Relaxed point defects in Sm2MgPdO6 (P21/c)

Each is one defect in a periodic cell, named by the atoms that it adds and removes. Nearby atoms may have rearranged, and its site needn't be the most stable one. Unless it was free, the lattice is the bulk crystal's, which may come from another functional.

O in place of one Sm atom (Mg8O49Pd8Sm15, charge -3), loosely relaxed in r2SCAN:
80
Lattice="-10.778 0 0.0079 -5.356 5.6658 7.7278 5.356 5.6658 -7.7278" pbc="T T T"
Sm 2.613 5.265 -5.779
O -5.924 5.826 -5.791
O -0.635 5.848 -5.845
Sm -2.836 5.294 -5.748
O 1.439 6.788 -4.617
O 0.987 3.972 -4.257
O -3.774 6.807 -4.276
O -4.363 3.973 -4.227
Pd -5.394 5.681 -3.864
Pd -0.076 5.667 -3.925
Mg 2.64 8.206 -3.885
Mg -2.727 8.496 -3.852
Mg -2.712 2.825 -3.812
Mg -8.104 2.86 -3.835
O -6.952 4.475 -3.584
O -6.305 7.449 -3.63
O -1.705 4.553 -3.514
O -1.084 7.359 -3.5
O -9.077 7.44 -2.222
O -4.793 5.54 -1.954
O 0.155 5.458 -1.981
Sm -0.08 8.846 -1.955
O -8.592 2.598 -1.911
O -3.297 2.654 -1.904
Sm -0.029 3.238 -1.913
Sm -5.586 3.324 -1.94
Sm -2.493 6.019 -1.899
O -3.266 8.301 -1.911
Sm -5.545 8.78 -1.926
O -8.402 8.687 -1.774
O -6.438 1.701 -0.415
O -1.059 1.702 -0.411
O -1.071 7.393 -0.4
O -7.022 10.2 -0.365
O -1.658 10.176 -0.392
O -6.959 4.433 -0.297
O -1.652 4.482 -0.322
O -6.31 7.528 -0.166
Mg -5.444 5.712 -0.055
Pd -8.062 2.822 0.004
Pd -2.695 2.807 -0.005
Mg -10.634 5.745 -0.047
Pd -2.698 8.486 0.004
Mg -10.763 11.318 0
Mg -5.37 11.303 -0.004
Pd -8.022 8.526 0.132
O -3.698 1.087 0.308
O -9.13 1.141 0.401
O -9.679 3.964 0.369
O -4.282 3.961 0.394
O -3.695 6.786 0.424
O -9.682 9.628 0.478
O -4.281 9.631 0.452
O -9.156 6.941 0.64
Sm -5.331 2.472 1.842
Sm -10.659 2.456 1.924
O -2.146 2.947 1.911
O -7.572 2.989 1.927
Sm -8.145 5.299 1.902
O -11.298 5.843 1.944
Sm -5.25 8.094 1.948
O -2.172 8.63 1.914
Sm -2.754 5.222 1.956
O -5.897 5.809 1.977
Sm -10.695 8.142 2.004
O -7.486 8.678 2.03
O -9.672 4.013 3.396
O -4.333 3.945 3.47
O -9.101 6.754 3.533
O -3.728 6.756 3.487
Pd -10.744 5.638 3.859
Pd -5.356 5.643 3.889
O -12.378 4.521 4.213
O -6.978 4.525 4.292
O -11.791 7.313 4.287
O -6.391 7.333 4.318
O -10.221 5.381 5.773
O -4.786 5.465 5.795
Sm -13.318 6.005 5.782
Sm -7.993 6.041 5.807

O in place of one Sm atom (Mg8O49Pd8Sm15, charge -2, atomic moments summing to 0.9 μB), loosely relaxed in r2SCAN:
80
Lattice="-10.778 0 0.0079 -5.356 5.6658 7.7278 5.356 5.6658 -7.7278" pbc="T T T"
Sm -2.831 5.294 -5.753
Sm 2.596 5.279 -5.808
O -5.931 5.832 -5.782
O -0.621 5.847 -5.838
O 1.447 6.794 -4.602
O 0.992 3.978 -4.254
O -3.793 6.795 -4.267
O -4.369 3.975 -4.218
Pd -5.407 5.686 -3.85
Pd -0.072 5.667 -3.923
Mg 2.647 8.226 -3.891
Mg -2.733 8.493 -3.854
Mg -8.112 2.848 -3.835
Mg -2.705 2.825 -3.822
O -6.947 4.482 -3.568
O -6.307 7.452 -3.618
O -1.698 4.557 -3.51
O -1.091 7.353 -3.505
O -9.086 7.412 -2.226
O -4.797 5.531 -1.954
O 0.171 5.471 -1.983
Sm -0.101 8.855 -1.96
O -8.603 2.603 -1.912
O -3.265 2.656 -1.908
Sm -0.043 3.224 -1.917
Sm -5.525 3.277 -1.938
Sm -2.5 6.025 -1.89
O -3.258 8.304 -1.902
Sm -5.537 8.792 -1.917
O -8.43 8.661 -1.776
O -6.443 1.701 -0.415
O -1.061 1.7 -0.41
O -1.067 7.396 -0.396
O -7.026 10.194 -0.369
O -1.658 10.18 -0.389
O -6.953 4.413 -0.327
O -1.643 4.482 -0.331
O -6.313 7.525 -0.169
Mg -5.437 5.718 -0.059
Pd -8.066 2.825 -0.008
Pd -2.688 2.811 -0.007
Mg -10.637 5.743 -0.038
Pd -2.691 8.492 0.011
Mg -10.761 11.318 0.006
Mg -5.375 11.304 -0.006
Pd -8.021 8.519 0.13
O -3.707 1.102 0.307
O -9.125 1.157 0.405
O -9.677 3.967 0.365
O -4.285 3.961 0.386
O -3.691 6.792 0.424
O -9.674 9.632 0.48
O -4.279 9.633 0.452
O -9.147 6.932 0.634
Sm -10.668 2.465 1.923
Sm -5.332 2.478 1.85
O -7.58 2.99 1.92
O -2.149 2.951 1.907
Sm -8.157 5.306 1.926
O -11.295 5.84 1.949
Sm -5.25 8.087 1.945
O -2.162 8.642 1.927
Sm -2.752 5.229 1.955
O -5.903 5.793 1.969
Sm -10.682 8.135 1.992
O -7.489 8.683 2.02
O -9.679 4.012 3.409
O -4.334 3.94 3.474
O -9.11 6.76 3.538
O -3.73 6.753 3.484
Pd -10.75 5.64 3.865
Pd -5.357 5.638 3.883
O -12.38 4.517 4.218
O -6.98 4.522 4.287
O -11.792 7.321 4.289
O -6.389 7.329 4.303
O -10.222 5.395 5.776
O -4.792 5.469 5.792
Sm -13.322 6.002 5.78
Sm -7.989 6.036 5.802

O in place of one Mg atom (Mg7O49Pd8Sm16, charge -2), loosely relaxed in r2SCAN:
80
Lattice="-10.778 0 0.0079 -5.356 5.6658 7.7278 5.356 5.6658 -7.7278" pbc="T T T"
O -5.348 5.639 -6.447
Sm 2.36 5.239 -5.904
Sm -2.95 5.271 -5.92
O -0.581 5.849 -5.815
O -6.295 5.921 -5.419
O -4.397 4.001 -4.288
O 1.013 3.993 -4.32
O -3.839 6.796 -4.321
O 1.587 6.79 -4.325
Mg -8.069 2.844 -3.868
Pd -0.04 5.679 -3.894
Mg -8.072 8.464 -3.861
Pd -5.424 5.668 -3.711
O -1.626 4.53 -3.47
O -1.042 7.376 -3.445
O -6.98 4.488 -3.289
O -6.509 7.279 -3.243
Sm -0.084 3.194 -1.957
O 0.482 5.485 -1.973
O -8.603 2.709 -1.943
O -3.206 2.68 -1.927
Sm -5.444 3.178 -1.918
O -4.681 5.407 -1.892
Sm -8.042 6.015 -1.879
Sm -2.513 6.037 -1.94
O -8.655 8.308 -1.928
O -3.283 8.255 -1.92
Sm -5.494 8.903 -1.935
Sm -0.104 9.013 -1.813
O -6.396 1.762 -0.386
O -1.095 1.831 -0.404
O -1.638 4.529 -0.389
O -6.995 4.609 -0.391
O -6.337 7.389 -0.371
O -1.076 7.393 -0.375
O -1.789 10.113 -0.397
O -7.065 10.192 -0.444
Pd -7.995 2.895 -0.045
Pd -2.696 2.881 0.006
Mg -10.777 5.666 0.013
Mg -5.339 5.662 -0.003
Pd -8.036 8.452 -0.038
Pd -2.745 8.458 -0.002
O -8.944 1.244 0.264
O -9.665 3.975 0.318
O -9.633 9.481 0.289
O -3.746 1.182 0.362
O -9.086 6.78 0.364
O -4.388 9.583 0.356
O -4.33 3.961 0.465
O -3.714 6.758 0.477
Sm -10.614 2.303 1.672
Sm -5.301 2.474 1.946
O -7.524 3.023 1.9
O -2.092 3.022 1.916
Sm -8.183 5.285 1.943
O -5.958 5.83 1.922
O -11.314 5.894 1.946
Sm -5.331 8.076 1.901
Sm -10.683 8.162 1.886
O -7.546 8.679 1.894
O -2.155 8.695 1.914
Sm -2.755 5.278 1.982
O -9.758 3.962 3.376
O -9.167 6.825 3.405
O -4.323 3.994 3.479
O -3.757 6.792 3.486
Pd -5.392 5.669 3.835
Mg -8.085 8.515 3.842
Mg -8.106 2.825 3.851
Pd -10.748 5.667 3.857
O -7.025 4.56 4.249
O -6.41 7.367 4.217
O -12.381 4.555 4.288
O -11.802 7.33 4.298
O -4.933 5.587 5.734
O -10.112 5.491 5.753
Sm -13.489 6.052 5.808
Sm -7.808 6.076 5.877
Mg -10.784 5.696 7.662

O in place of one Mg atom (Mg7O49Pd8Sm16, charge -4), relaxed in r2SCAN:
80
Lattice="-10.778 0 0.0079 -5.356 5.6658 7.7278 5.356 5.6658 -7.7278" pbc="T T T"
O -5.407 5.669 -7.707
Sm -3.022 5.239 -5.943
Sm 2.689 5.273 -5.847
O -0.686 5.841 -5.768
O -5.867 5.719 -5.68
O -4.359 3.961 -4.272
O 1.024 3.991 -4.305
O -3.755 6.781 -4.317
O 1.615 6.76 -4.313
Mg -2.711 2.833 -3.859
Mg 2.679 2.833 -3.865
Pd -0.026 5.664 -3.875
Mg 2.678 8.497 -3.864
Pd -5.378 5.66 -3.786
O -7.019 4.528 -3.45
O -1.598 4.508 -3.399
O -6.467 7.337 -3.436
O -1.002 7.387 -3.403
O 0.55 5.462 -1.96
Sm -7.984 6.06 -1.956
Sm -5.493 8.905 -1.966
O -8.59 2.686 -1.925
O -3.262 2.66 -1.908
Sm -5.481 3.244 -1.899
Sm -0.058 3.193 -1.918
Sm -2.559 6.037 -1.934
O -8.662 8.331 -1.92
O -3.295 8.261 -1.924
O -4.677 5.407 -1.839
Sm -0.108 9.059 -1.739
O -7.004 4.63 -0.51
O -6.33 7.377 -0.506
O -6.388 1.737 -0.378
O -1.132 1.877 -0.358
O -1.669 4.565 -0.37
O -1.08 7.382 -0.357
O -7.073 10.203 -0.41
O -1.792 10.078 -0.325
Mg -5.389 -0.001 0.004
Pd -7.988 2.899 -0.005
Pd -2.747 2.905 0.017
Mg -10.777 5.665 0.009
Mg -5.385 5.667 0.004
Pd -8.031 8.424 -0.01
Pd -2.784 8.433 0.013
O -8.984 1.257 0.328
O -3.705 1.127 0.419
O -9.695 3.949 0.364
O -9.107 6.762 0.38
O -9.648 9.447 0.365
O -4.385 9.595 0.386
O -4.442 3.956 0.519
O -3.768 6.709 0.519
Sm -10.668 2.27 1.742
O -2.115 2.997 1.928
O -7.479 3.071 1.932
Sm -8.212 5.292 1.943
O -6.092 5.923 1.851
Sm -10.718 8.136 1.929
Sm -5.297 8.09 1.908
O -2.183 8.648 1.931
O -7.518 8.669 1.916
Sm -5.285 2.425 1.973
Sm -2.794 5.27 1.966
O -11.328 5.869 1.968
O -9.775 3.943 3.41
O -4.311 3.993 3.446
O -9.177 6.819 3.408
O -3.757 6.803 3.461
Pd -5.399 5.671 3.798
Mg -8.067 2.832 3.867
Pd -10.752 5.666 3.883
O -7.021 4.549 4.325
O -12.393 4.571 4.318
O -11.799 7.34 4.312
O -6.417 7.37 4.281
O -4.912 5.611 5.693
O -10.094 5.488 5.777
Sm -13.466 6.058 5.855
Sm -7.765 6.091 5.942

O in place of one Mg atom (Mg7O49Pd8Sm16, charge -1, atomic moments summing to 0.9 μB), loosely relaxed in r2SCAN:
80
Lattice="-10.778 0 0.0079 -5.356 5.6658 7.7278 5.356 5.6658 -7.7278" pbc="T T T"
O -5.283 5.588 -6.56
Sm 2.334 5.229 -5.887
Sm -2.856 5.272 -5.889
O -0.55 5.849 -5.81
O -6.196 5.852 -5.553
O -3.847 6.813 -4.368
O -4.382 4.011 -4.326
O 1.006 3.988 -4.302
O 1.597 6.783 -4.3
Mg -8.077 2.836 -3.861
Pd -0.037 5.68 -3.883
Mg -8.084 8.48 -3.854
Pd -5.401 5.667 -3.769
O -1.643 4.547 -3.489
O -6.975 4.503 -3.35
O -1.05 7.367 -3.442
O -6.485 7.291 -3.329
Sm -0.091 3.19 -1.951
O 0.48 5.483 -1.965
O -8.611 2.704 -1.928
O -3.206 2.687 -1.917
Sm -5.455 3.174 -1.922
O -4.73 5.436 -1.939
Sm -8.04 6.018 -1.91
Sm -2.524 6.035 -1.928
O -8.646 8.308 -1.921
O -3.284 8.258 -1.92
Sm -5.499 8.902 -1.934
Sm -0.112 8.997 -1.818
O -6.417 1.759 -0.378
O -1.073 1.837 -0.361
O -1.641 4.531 -0.38
O -7.001 4.581 -0.421
O -6.371 7.388 -0.388
O -1.088 7.382 -0.37
O -1.774 10.11 -0.363
O -7.075 10.196 -0.42
Pd -8.014 2.894 -0.027
Pd -2.69 2.878 0.012
Mg -10.778 5.671 0.01
Mg -5.36 5.661 -0.014
Pd -8.046 8.452 -0.023
Pd -2.748 8.457 0.002
O -8.966 1.232 0.316
O -9.66 3.997 0.346
O -9.682 9.447 0.292
O -3.74 1.181 0.371
O -4.333 3.965 0.441
O -9.084 6.777 0.365
O -4.385 9.587 0.368
O -3.733 6.761 0.452
Sm -10.61 2.469 1.755
Sm -5.297 2.482 1.944
O -7.525 3.038 1.908
O -2.091 3.017 1.927
O -5.946 5.826 1.918
Sm -10.697 8.111 1.899
Sm -5.322 8.072 1.909
O -7.541 8.667 1.9
O -2.165 8.688 1.917
Sm -8.165 5.314 1.957
Sm -2.779 5.285 1.972
O -11.324 5.859 1.955
O -9.752 3.977 3.397
O -9.18 6.831 3.412
O -4.326 3.994 3.476
O -3.762 6.792 3.485
Pd -5.393 5.667 3.841
Mg -8.085 8.506 3.849
Mg -8.092 2.835 3.863
Pd -10.756 5.67 3.872
O -6.413 7.363 4.229
O -12.38 4.554 4.305
O -7.024 4.561 4.263
O -11.804 7.332 4.3
O -4.941 5.578 5.742
O -10.111 5.493 5.761
Sm -13.5 6.043 5.818
Sm -7.795 6.074 5.9
Mg -10.779 5.7 7.659

O in place of one Mg atom (Mg7O49Pd8Sm16, charge -3, atomic moments summing to 0.9 μB), loosely relaxed in r2SCAN:
80
Lattice="-10.778 0 0.0079 -5.356 5.6658 7.7278 5.356 5.6658 -7.7278" pbc="T T T"
O -5.41 5.67 -7.702
Sm -2.982 5.242 -5.936
Sm 2.643 5.264 -5.84
O -0.668 5.846 -5.773
O -5.933 5.752 -5.654
O -4.363 3.97 -4.277
O 1.026 3.997 -4.301
O -3.765 6.77 -4.318
O 1.608 6.772 -4.31
Mg -8.099 2.833 -3.856
Mg -2.711 2.833 -3.86
Pd -0.028 5.671 -3.875
Mg -8.099 8.497 -3.856
Pd -5.382 5.656 -3.802
O -7.009 4.524 -3.447
O -1.604 4.514 -3.414
O -6.46 7.324 -3.426
O -1.011 7.385 -3.402
O 0.541 5.475 -1.96
Sm -5.492 8.896 -1.957
O -8.579 2.698 -1.922
O -3.27 2.674 -1.912
Sm -5.491 3.234 -1.904
Sm -0.048 3.208 -1.932
O -4.727 5.441 -1.888
Sm -7.993 6.046 -1.949
Sm -2.563 6.039 -1.943
O -8.652 8.317 -1.911
O -3.293 8.264 -1.925
Sm -0.104 9.042 -1.739
O -6.997 4.621 -0.486
O -6.354 7.381 -0.467
O -6.391 1.737 -0.378
O -1.134 1.915 -0.391
O -1.685 4.571 -0.372
O -1.088 7.374 -0.356
O -7.077 10.19 -0.399
O -1.801 10.072 -0.33
Mg -5.389 0 0.004
Pd -7.989 2.901 -0.003
Pd -2.745 2.91 0.009
Mg -10.777 5.664 0.008
Mg -5.386 5.667 0.004
Pd -8.032 8.418 -0.001
Pd -2.784 8.433 0.01
O -8.973 1.263 0.335
O -3.702 1.141 0.407
O -9.688 3.957 0.363
O -9.091 6.757 0.38
O -9.645 9.411 0.396
O -4.383 9.595 0.386
O -4.418 3.952 0.479
O -3.774 6.716 0.495
Sm -10.673 2.286 1.743
O -2.124 3.012 1.919
O -7.482 3.068 1.933
O -6.043 5.889 1.899
Sm -10.728 8.121 1.941
Sm -5.286 8.099 1.913
O -2.196 8.634 1.929
O -7.508 8.656 1.92
Sm -5.285 2.434 1.966
Sm -8.211 5.291 1.951
Sm -2.785 5.283 1.958
O -11.319 5.855 1.967
O -9.767 3.944 3.409
O -4.317 4.005 3.438
O -9.171 6.814 3.423
O -3.766 6.805 3.459
Pd -5.395 5.675 3.814
Mg -8.067 2.832 3.867
Pd -10.749 5.658 3.883
O -12.386 4.559 4.317
O -7.012 4.56 4.323
O -11.801 7.334 4.307
O -6.413 7.361 4.284
O -4.85 5.579 5.671
O -10.11 5.483 5.78
Sm -13.423 6.067 5.847
Sm -7.799 6.088 5.939

O in place of one Pd atom (Mg8O49Pd7Sm16, charge -2), loosely relaxed in r2SCAN:
80
Lattice="-10.778 0 0.0079 -5.356 5.6658 7.7278 5.356 5.6658 -7.7278" pbc="T T T"
Mg -0.046 5.649 -7.663
O -5.803 5.781 -5.876
O -0.686 5.853 -5.767
Sm 2.849 5.31 -5.728
Sm -3.096 5.26 -5.564
O 0.935 3.926 -4.254
O 1.633 6.756 -4.271
O -4.347 3.745 -4.191
O -3.599 6.89 -4.176
Pd -0.02 5.648 -3.896
O -7.243 4.469 -3.482
O -1.652 4.534 -3.483
O -0.939 7.387 -3.456
O -6.423 7.586 -3.491
O -5.838 5.857 -2.912
Sm -5.504 3.264 -2.119
O 0.501 5.462 -1.953
Sm -8.051 6.053 -1.972
Sm -2.543 6.12 -2.045
O -8.7 2.573 -1.894
O -3.273 2.642 -1.895
Sm -0.126 3.195 -1.914
O -4.851 5.634 -1.892
O -8.676 8.332 -1.918
O -3.179 8.372 -1.91
Sm -5.42 8.891 -1.907
Sm -0.114 8.891 -1.887
O -6.413 1.743 -0.454
O -1.121 1.674 -0.473
O -7.044 4.531 -0.493
O -6.989 10.116 -0.467
O -1.685 4.515 -0.432
O -1.092 7.347 -0.423
O -6.457 7.367 -0.427
O -1.636 10.163 -0.405
Mg 0.034 0.038 -0.049
Pd -8.058 2.835 -0.015
Pd -2.695 2.817 0.002
Mg -0.007 5.644 0
Pd -8.074 8.493 -0.008
Pd -2.687 8.497 0.005
Mg -5.434 5.643 0.071
O -9.048 1.147 0.435
O -3.704 1.118 0.447
O -9.709 3.912 0.442
O -4.299 3.978 0.398
O -9.135 6.822 0.397
O -3.746 6.818 0.383
O -9.698 9.596 0.381
O -4.301 9.618 0.38
Sm -5.252 2.419 1.899
O -2.106 2.987 1.915
O -7.433 3.109 1.873
Sm -8.217 5.293 1.915
Sm -2.746 5.288 1.899
Sm -5.296 8.151 1.888
O -7.521 8.654 1.9
O -2.154 8.655 1.925
O -11.275 5.859 1.952
O -5.983 5.877 1.962
Sm -10.675 8.167 1.974
Sm -10.598 2.273 2.109
O -4.329 4.005 3.393
O -3.785 6.782 3.385
O -9.69 4 3.506
O -9.091 6.685 3.527
Mg -7.966 2.864 3.826
Pd -5.37 5.664 3.85
Mg -2.722 2.885 3.865
Pd -10.761 5.654 3.871
Mg -8.051 8.418 3.857
Mg -2.768 8.436 3.861
O -12.418 4.588 4.221
O -6.955 4.539 4.307
O -11.839 7.322 4.263
O -6.417 7.318 4.301
O -10.253 5.498 5.799
O -4.768 5.48 5.756
Sm -13.3 6.023 5.842
Sm -7.997 6.013 5.812

O in place of one Pd atom (Mg8O49Pd7Sm16, charge -4), loosely relaxed in r2SCAN:
80
Lattice="-10.778 0 0.0079 -5.356 5.6658 7.7278 5.356 5.6658 -7.7278" pbc="T T T"
Mg -0.058 5.644 -7.69
O -5.765 5.773 -5.911
O -0.728 5.815 -5.784
Sm 2.885 5.328 -5.717
Sm -3.114 5.258 -5.608
O -4.364 3.761 -4.252
O 1.616 6.738 -4.297
O 0.822 3.873 -4.22
O -3.562 6.926 -4.245
Pd -0.039 5.643 -3.892
O -7.26 4.458 -3.583
O -1.696 4.563 -3.462
O -0.911 7.43 -3.504
O -6.525 7.547 -3.54
Sm -5.607 3.397 -2.3
O -5.188 5.981 -2.227
Sm -7.819 6.081 -2.15
Sm -2.67 6.164 -2.081
O 0.61 5.475 -1.988
Sm -5.483 8.757 -1.993
O -8.707 2.577 -1.912
O -3.345 2.562 -1.897
Sm -0.147 3.227 -1.93
O -8.663 8.323 -1.927
O -3.202 8.44 -1.933
Sm -0.085 8.9 -1.912
O -4.393 5.008 -1.376
O -1.154 1.668 -0.522
O -6.418 1.766 -0.508
O -1.685 4.527 -0.469
O -7.067 4.554 -0.509
O -1.117 7.356 -0.467
O -6.998 10.097 -0.496
O -6.477 7.38 -0.363
O -1.632 10.184 -0.422
Mg 0.028 0.068 -0.088
Mg -0.002 5.658 -0.071
Pd -8.06 2.847 -0.037
Pd -2.721 2.826 0.005
Pd -8.099 8.495 -0.013
Pd -2.698 8.528 -0.005
Mg -5.425 5.589 0.125
O -9.732 9.604 0.338
O -9.045 1.153 0.402
O -9.729 3.907 0.431
O -9.19 6.866 0.435
O -3.779 6.891 0.447
O -4.275 9.668 0.433
O -3.72 1.118 0.462
O -4.226 3.96 0.724
O -7.428 3.138 1.85
Sm -5.268 2.379 1.947
O -2.079 2.992 1.891
Sm -8.266 5.3 1.873
Sm -2.731 5.308 1.923
O -11.251 5.852 1.905
Sm -10.687 8.156 1.927
Sm -5.339 8.162 1.872
O -7.56 8.664 1.906
O -2.162 8.662 1.897
O -6.028 5.886 1.979
Sm -10.637 2.263 2.15
O -3.812 6.797 3.387
O -9.691 3.996 3.479
O -4.364 3.991 3.481
O -9.104 6.677 3.515
Mg -7.957 2.9 3.806
Mg -2.712 2.905 3.841
Pd -10.78 5.644 3.839
Mg -2.829 8.48 3.834
Pd -5.392 5.679 3.86
Mg -8.089 8.427 3.88
O -12.475 4.641 4.159
O -11.869 7.299 4.17
O -6.967 4.558 4.319
O -6.448 7.328 4.296
O -4.753 5.498 5.745
O -10.312 5.427 5.772
Sm -13.272 6.046 5.819
Sm -8.067 6.008 5.811

O in place of one Pd atom (Mg8O49Pd7Sm16, charge -6), loosely relaxed in r2SCAN:
80
Lattice="-10.778 0 0.0079 -5.356 5.6658 7.7278 5.356 5.6658 -7.7278" pbc="T T T"
O -5.951 5.65 -5.958
Sm 2.7 5.204 -5.767
O -0.618 5.774 -5.814
Sm -2.927 5.233 -5.745
Sm -5.466 7.452 -4.823
O -4.249 3.809 -4.392
O 0.845 3.861 -4.267
O 1.666 6.768 -4.313
O -3.372 6.78 -4.245
Pd 0.017 5.635 -3.905
O -7.414 4.424 -3.668
O -0.833 7.442 -3.556
O -1.599 4.498 -3.496
O -6.722 8.155 -3.145
O -5.708 6.074 -3.027
Sm -5.493 3.807 -2.491
Sm -7.773 6.183 -2.213
Sm -2.523 6.04 -2.058
O 0.567 5.465 -2.001
O -3.061 8.351 -1.967
O -8.707 2.556 -1.925
O -3.297 2.612 -1.926
Sm -0.114 3.211 -1.907
O -8.889 8.301 -1.866
Sm -0.221 8.956 -1.917
Sm -5.3 8.729 -1.711
O -4.226 5.138 -1.386
O -1.185 1.645 -0.602
O -7.057 4.569 -0.541
O -7.014 10.101 -0.454
O -1.673 10.179 -0.455
O -6.398 1.741 -0.447
O -1.602 4.491 -0.399
O -1.075 7.345 -0.398
O -6.476 7.331 -0.324
Mg 0.019 0.143 -0.068
Pd -8.036 2.849 -0.059
Mg -10.71 5.646 -0.061
Mg -5.406 0.017 0.003
Pd -2.694 2.818 0.025
Pd -8.131 8.476 -0.026
Pd -2.675 8.49 -0.009
Mg -5.363 5.517 0.089
O -8.981 1.089 0.337
O -9.659 3.959 0.325
O -9.725 9.627 0.338
O -3.717 1.107 0.41
O -4.285 9.637 0.409
O -9.197 6.885 0.491
O -3.798 6.922 0.477
O -4.196 3.947 0.769
O -7.399 3.114 1.83
Sm -5.25 2.367 1.911
Sm -8.319 5.226 1.875
Sm -2.665 5.314 1.855
O -11.19 5.879 1.905
Sm -5.335 8.092 1.9
Sm -10.698 8.183 1.908
O -7.518 8.642 1.871
O -2.195 8.573 1.89
O -2.082 2.946 1.952
O -6.061 5.848 1.955
O -3.859 6.793 3.333
O -9.718 3.922 3.491
O -4.496 3.995 3.469
O -9.077 6.639 3.551
Mg -7.936 2.849 3.762
Pd -10.805 5.646 3.84
Pd -5.431 5.686 3.84
Mg -8.055 8.423 3.841
Mg -2.817 8.403 3.846
Mg -2.88 3.105 3.922
O -12.671 4.911 4.014
O -11.767 7.391 4.169
O -7.032 4.582 4.28
O -6.43 7.356 4.255
O -4.766 5.522 5.735
O -10.34 5.39 5.784
Sm -8.091 6.069 5.778
Sm -13.239 6.085 5.864

O in place of one Pd atom (Mg8O49Pd7Sm16, charge -3, atomic moments summing to 0.9 μB), loosely relaxed in r2SCAN:
80
Lattice="-10.778 0 0.0079 -5.356 5.6658 7.7278 5.356 5.6658 -7.7278" pbc="T T T"
O -5.738 5.778 -5.892
O -0.744 5.822 -5.779
Sm 2.907 5.332 -5.703
Sm -3.142 5.228 -5.579
O 1.602 6.734 -4.302
O -4.373 3.741 -4.236
O 0.832 3.88 -4.219
O -3.632 6.897 -4.143
Pd -0.048 5.638 -3.898
O -6.556 7.578 -3.561
O -7.215 4.45 -3.544
O -1.7 4.561 -3.451
O -0.939 7.415 -3.493
O -5.141 6.191 -2.334
Sm -5.612 3.255 -2.231
Sm -7.864 6.07 -2.16
O 0.579 5.477 -1.983
Sm -2.501 6.178 -1.986
Sm -5.466 8.789 -2.008
O -8.695 2.563 -1.904
O -3.347 2.589 -1.899
Sm -0.133 3.213 -1.928
O -8.689 8.318 -1.926
O -3.164 8.446 -1.918
Sm -0.097 8.915 -1.911
O -4.476 5.153 -1.598
O -6.433 1.728 -0.492
O -1.148 1.681 -0.49
O -7.032 4.53 -0.539
O -6.983 10.07 -0.521
O -1.678 4.527 -0.446
O -6.454 7.342 -0.41
O -1.075 7.379 -0.421
O -1.622 10.193 -0.395
Mg 0.036 0.074 -0.075
Pd -8.061 2.833 -0.026
Pd -2.729 2.826 -0.007
Mg -10.742 5.649 -0.035
Pd -8.085 8.476 -0.024
Pd -2.685 8.538 0.009
Mg -5.421 11.29 0.046
Mg -5.416 5.584 0.117
O -9.054 1.164 0.443
O -9.714 3.908 0.436
O -3.75 6.865 0.398
O -9.696 9.602 0.35
O -4.276 9.655 0.417
O -3.723 1.12 0.45
O -9.166 6.851 0.453
O -4.272 3.972 0.584
Sm -5.262 2.38 1.926
O -2.133 2.993 1.884
O -7.452 3.094 1.873
Sm -8.249 5.291 1.899
Sm -2.744 5.306 1.916
O -11.261 5.836 1.912
Sm -10.686 8.147 1.936
Sm -5.323 8.163 1.864
O -7.542 8.666 1.897
O -2.165 8.67 1.911
O -6.019 5.884 1.97
Sm -10.693 2.295 2.13
O -4.372 4.003 3.438
O -3.825 6.811 3.37
O -9.703 3.98 3.491
O -9.104 6.666 3.527
Mg -7.976 2.895 3.834
Mg -2.74 2.918 3.849
Pd -10.784 5.638 3.84
Mg -2.82 8.484 3.842
Pd -5.398 5.685 3.855
Mg -8.086 8.423 3.876
O -12.49 4.649 4.144
O -11.884 7.282 4.168
O -6.971 4.558 4.313
O -6.455 7.324 4.31
O -4.766 5.504 5.748
O -10.306 5.451 5.772
Sm -13.288 6.016 5.819
Sm -8.056 6.008 5.82

O in place of one Pd atom (Mg8O49Pd7Sm16, charge -5, atomic moments summing to 0.9 μB), loosely relaxed in r2SCAN:
80
Lattice="-10.778 0 0.0079 -5.356 5.6658 7.7278 5.356 5.6658 -7.7278" pbc="T T T"
O -5.784 5.815 -5.916
O -0.752 5.813 -5.784
Sm 2.88 5.347 -5.724
Sm -3.141 5.264 -5.602
O -4.378 3.758 -4.284
O 1.61 6.742 -4.298
O 0.814 3.878 -4.234
O -3.602 6.926 -4.228
Pd -0.049 5.648 -3.886
O -7.245 4.481 -3.582
O -6.558 7.612 -3.616
O -0.915 7.439 -3.517
O -1.709 4.573 -3.447
Sm -5.604 3.396 -2.302
Sm -7.758 6.123 -2.157
Sm -2.779 6.174 -2.065
O 0.635 5.468 -1.997
O -5.277 6.28 -1.969
Sm -5.482 8.706 -1.993
O -3.337 2.443 -1.924
O -8.712 2.579 -1.928
Sm -0.167 3.234 -1.949
O -8.673 8.339 -1.924
O -3.177 8.508 -1.942
Sm -0.097 8.903 -1.918
O -4.147 4.697 -1.422
O -1.16 1.658 -0.555
O -6.423 1.755 -0.527
O -7.045 4.544 -0.524
O -1.641 4.498 -0.459
O -7.023 10.12 -0.498
O -1.097 7.38 -0.444
O -1.644 10.201 -0.411
O -6.534 7.445 -0.303
Mg 0.018 0.082 -0.094
Pd -8.057 2.848 -0.055
Mg 0.007 5.662 -0.094
Pd -2.732 2.81 -0.008
Mg -5.299 5.557 -0.037
Pd -8.131 8.53 0.004
Pd -2.691 8.54 -0.009
Mg -5.43 11.303 0.031
O -9.787 9.635 0.34
O -9.053 1.158 0.393
O -9.705 3.921 0.422
O -9.195 6.876 0.442
O -3.736 6.876 0.425
O -4.29 9.656 0.421
O -3.743 1.108 0.472
O -4.218 3.943 0.79
O -7.442 3.12 1.839
Sm -8.213 5.31 1.841
O -2.086 2.985 1.87
Sm -2.725 5.304 1.913
O -11.251 5.834 1.888
O -5.97 5.859 1.914
Sm -10.695 8.14 1.911
Sm -5.352 8.139 1.854
O -7.569 8.689 1.915
O -2.167 8.675 1.896
Sm -5.279 2.37 1.953
Sm -10.654 2.297 2.136
O -3.803 6.805 3.371
O -9.675 4.002 3.461
O -4.378 3.98 3.497
O -9.101 6.662 3.482
Mg -7.962 2.89 3.796
Mg -2.743 2.928 3.833
Pd -10.78 5.638 3.821
Pd -5.384 5.68 3.826
Mg -2.831 8.5 3.828
Mg -8.105 8.428 3.882
O -12.5 4.665 4.127
O -11.869 7.292 4.143
O -6.436 7.337 4.232
O -6.959 4.558 4.27
O -4.77 5.509 5.729
O -10.329 5.414 5.759
Sm -13.278 6.048 5.8
Sm -8.083 5.952 5.787
